Relaxed crystal structures

La6Ga11NbO28 (C2), relaxed in r2SCAN:
{"group": "C2", "cell": {"a": 17.593, "b": 8.24, "c": 10.249, "beta": 125.67}, "sites": [["La", "2a", 0, 0, 0], ["La", "2b", 0, 0.9855, 0.5], ["La", "4c", 0.21, 0.6294, 0.2107], ["La", "4c", 0.2141, 0.6296, 0.7138], ["Ga", "2a", 0, 0.4183, 0], ["Ga", "4c", 0.0038, 0.6564, 0.7629], ["Ga", "4c", 0.1217, 0.3007, 0.3653], ["Ga", "4c", 0.1186, 0.2953, 0.8743], ["Ga", "4c", 0.1642, 0.9198, 0.4298], ["Ga", "4c", 0.1688, 0.9155, 0.9348], ["Nb", "2b", 0, 0.4163, 0.5], ["O", "4c", 0.0363, 0.2376, 0.158], ["O", "4c", 0.0414, 0.2368, 0.6572], ["O", "4c", 0.0687, 0.57, 0.6845], ["O", "4c", 0.0696, 0.8009, 0.412], ["O", "4c", 0.073, 0.5612, 0.1949], ["O", "4c", 0.0771, 0.8004, 0.9297], ["O", "4c", 0.1104, 0.445, 0.4942], ["O", "4c", 0.1074, 0.4556, 0.9845], ["O", "4c", 0.154, 0.1192, 0.5002], ["O", "4c", 0.1553, 0.1135, 0.0043], ["O", "4c", 0.1655, 0.9141, 0.7555], ["O", "4c", 0.1683, 0.9206, 0.2581], ["O", "4c", 0.2254, 0.3363, 0.8789], ["O", "4c", 0.2311, 0.3375, 0.3817]]}

La6Al11NbO28 (C2), relaxed in r2SCAN:
{"group": "C2", "cell": {"a": 17.282, "b": 8.134, "c": 9.977, "beta": 125.28}, "sites": [["La", "2a", 0, 0, 0], ["La", "2b", 0, 0.9816, 0.5], ["La", "4c", 0.2068, 0.6229, 0.2072], ["La", "4c", 0.216, 0.6268, 0.716], ["Al", "2a", 0, 0.4133, 0], ["Al", "4c", 0.0026, 0.6583, 0.7618], ["Al", "4c", 0.1236, 0.2929, 0.3676], ["Al", "4c", 0.1219, 0.2905, 0.8772], ["Al", "4c", 0.1648, 0.9164, 0.4312], ["Al", "4c", 0.1682, 0.9115, 0.9352], ["Nb", "2b", 0, 0.4139, 0.5], ["O", "4c", 0.0431, 0.2402, 0.1608], ["O", "4c", 0.0442, 0.2351, 0.6639], ["O", "4c", 0.0667, 0.5709, 0.6863], ["O", "4c", 0.0727, 0.7964, 0.4065], ["O", "4c", 0.0664, 0.5624, 0.1847], ["O", "4c", 0.08, 0.7936, 0.9241], ["O", "4c", 0.1115, 0.4368, 0.4917], ["O", "4c", 0.107, 0.4378, 0.988], ["O", "4c", 0.1516, 0.1116, 0.49], ["O", "4c", 0.1526, 0.1063, -0.008], ["O", "4c", 0.1653, 0.9093, 0.7586], ["O", "4c", 0.1681, 0.9178, 0.2611], ["O", "4c", 0.2264, 0.3387, 0.8883], ["O", "4c", 0.2314, 0.3385, 0.3911]]}

La6Ga11TaO28 (C2), relaxed in r2SCAN:
{"group": "C2", "cell": {"a": 17.597, "b": 8.241, "c": 10.247, "beta": 125.65}, "sites": [["La", "2a", 0, 0, 0], ["La", "2b", 0, 0.9848, 0.5], ["La", "4c", 0.21, 0.6292, 0.2107], ["La", "4c", 0.2143, 0.6295, 0.714], ["Ga", "2a", 0, 0.4182, 0], ["Ga", "4c", 0.0039, 0.6563, 0.763], ["Ga", "4c", 0.1187, 0.2953, 0.8743], ["Ga", "4c", 0.1218, 0.3004, 0.3654], ["Ga", "4c", 0.1643, 0.9196, 0.4298], ["Ga", "4c", 0.1687, 0.9154, 0.9347], ["Ta", "2b", 0, 0.4162, 0.5], ["O", "4c", 0.0364, 0.2375, 0.158], ["O", "4c", 0.0418, 0.237, 0.6573], ["O", "4c", 0.0683, 0.5702, 0.6837], ["O", "4c", 0.0696, 0.8007, 0.4119], ["O", "4c", 0.0731, 0.5611, 0.1949], ["O", "4c", 0.0771, 0.8003, 0.9297], ["O", "4c", 0.1104, 0.444, 0.4947], ["O", "4c", 0.1073, 0.4555, 0.9843], ["O", "4c", 0.1541, 0.1189, 0.5002], ["O", "4c", 0.1552, 0.1135, 0.0042], ["O", "4c", 0.1655, 0.9138, 0.7555], ["O", "4c", 0.1683, 0.9206, 0.2581], ["O", "4c", 0.2255, 0.3364, 0.879], ["O", "4c", 0.2311, 0.3372, 0.3817]]}

La6Al11TaO28 (C2), relaxed in r2SCAN:
{"group": "C2", "cell": {"a": 17.286, "b": 8.136, "c": 9.975, "beta": 125.26}, "sites": [["La", "2a", 0, 0, 0], ["La", "2b", 0, 0.9809, 0.5], ["La", "4c", 0.2067, 0.6227, 0.2071], ["La", "4c", 0.2161, 0.6266, 0.7162], ["Al", "2a", 0, 0.4132, 0], ["Al", "4c", 0.0026, 0.6582, 0.7619], ["Al", "4c", 0.1237, 0.2924, 0.3678], ["Al", "4c", 0.122, 0.2903, 0.8772], ["Al", "4c", 0.1648, 0.9161, 0.4311], ["Al", "4c", 0.1681, 0.9113, 0.9351], ["Ta", "2b", 0, 0.4136, 0.5], ["O", "4c", 0.0433, 0.24, 0.1608], ["O", "4c", 0.0446, 0.2352, 0.664], ["O", "4c", 0.0663, 0.5711, 0.6856], ["O", "4c", 0.0728, 0.7962, 0.4065], ["O", "4c", 0.0663, 0.5624, 0.1846], ["O", "4c", 0.08, 0.7934, 0.9241], ["O", "4c", 0.1115, 0.4357, 0.4921], ["O", "4c", 0.107, 0.4376, 0.9879], ["O", "4c", 0.1516, 0.1111, 0.49], ["O", "4c", 0.1526, 0.1061, -0.008], ["O", "4c", 0.1654, 0.9089, 0.7586], ["O", "4c", 0.1682, 0.9177, 0.261], ["O", "4c", 0.2265, 0.3387, 0.8884], ["O", "4c", 0.2314, 0.3382, 0.3912]]}

Pr6Ga11NbO28 (C2), relaxed in r2SCAN:
{"group": "C2", "cell": {"a": 17.503, "b": 8.181, "c": 10.234, "beta": 125.83}, "sites": [["Pr", "2a", 0, 0, 0], ["Pr", "2b", 0, 0.9868, 0.5], ["Pr", "4c", 0.2109, 0.631, 0.2116], ["Pr", "4c", 0.2136, 0.6308, 0.7133], ["Ga", "2a", 0, 0.4197, 0], ["Ga", "4c", 0.0043, 0.6569, 0.764], ["Ga", "4c", 0.1218, 0.3033, 0.3644], ["Ga", "4c", 0.1179, 0.2958, 0.8745], ["Ga", "4c", 0.1641, 0.9211, 0.4299], ["Ga", "4c", 0.169, 0.9166, 0.9355], ["Nb", "2b", 0, 0.4171, 0.5], ["O", "4c", 0.0346, 0.2375, 0.1576], ["O", "4c", 0.0409, 0.236, 0.6568], ["O", "4c", 0.0698, 0.5709, 0.6859], ["O", "4c", 0.0685, 0.8029, 0.4119], ["O", "4c", 0.0744, 0.5608, 0.1973], ["O", "4c", 0.0765, 0.8025, 0.9314], ["O", "4c", 0.1108, 0.4478, 0.4944], ["O", "4c", 0.1076, 0.4596, 0.9838], ["O", "4c", 0.1552, 0.1218, 0.502], ["O", "4c", 0.1561, 0.115, 0.0075], ["O", "4c", 0.1655, 0.9158, 0.7557], ["O", "4c", 0.1683, 0.9212, 0.2581], ["O", "4c", 0.2251, 0.3349, 0.8777], ["O", "4c", 0.2314, 0.3377, 0.3796]]}

La6In11NbO28 (C2), relaxed in r2SCAN:
{"group": "C2", "cell": {"a": 18.49, "b": 8.494, "c": 11.066, "beta": 127.14}, "sites": [["La", "2a", 0, 0, 0], ["La", "2b", 0, 0.9712, 0.5], ["La", "4c", 0.2253, 0.6168, 0.2317], ["La", "4c", 0.2046, 0.6246, 0.7019], ["In", "2a", 0, 0.4278, 0], ["In", "4c", 0.0067, 0.6386, 0.7596], ["In", "4c", 0.1194, 0.3064, 0.3578], ["In", "4c", 0.1143, 0.3011, 0.8702], ["In", "4c", 0.1549, 0.9004, 0.4131], ["In", "4c", 0.1677, 0.9204, 0.9357], ["Nb", "2b", 0, 0.3868, 0.5], ["O", "4c", 0.0113, 0.2341, 0.1434], ["O", "4c", 0.038, 0.2129, 0.6436], ["O", "4c", 0.0773, 0.5226, 0.6942], ["O", "4c", 0.0685, 0.7783, 0.4393], ["O", "4c", 0.0911, 0.5394, 0.2252], ["O", "4c", 0.0453, 0.8455, 0.8827], ["O", "4c", 0.1024, 0.4414, 0.4963], ["O", "4c", 0.1061, 0.4999, 0.9776], ["O", "4c", 0.1551, 0.113, 0.503], ["O", "4c", 0.1732, 0.1273, 0.0379], ["O", "4c", 0.1653, 0.9088, 0.7498], ["O", "4c", 0.1684, 0.907, 0.2461], ["O", "4c", 0.2313, 0.2978, 0.8772], ["O", "4c", 0.2365, 0.3122, 0.3764]]}
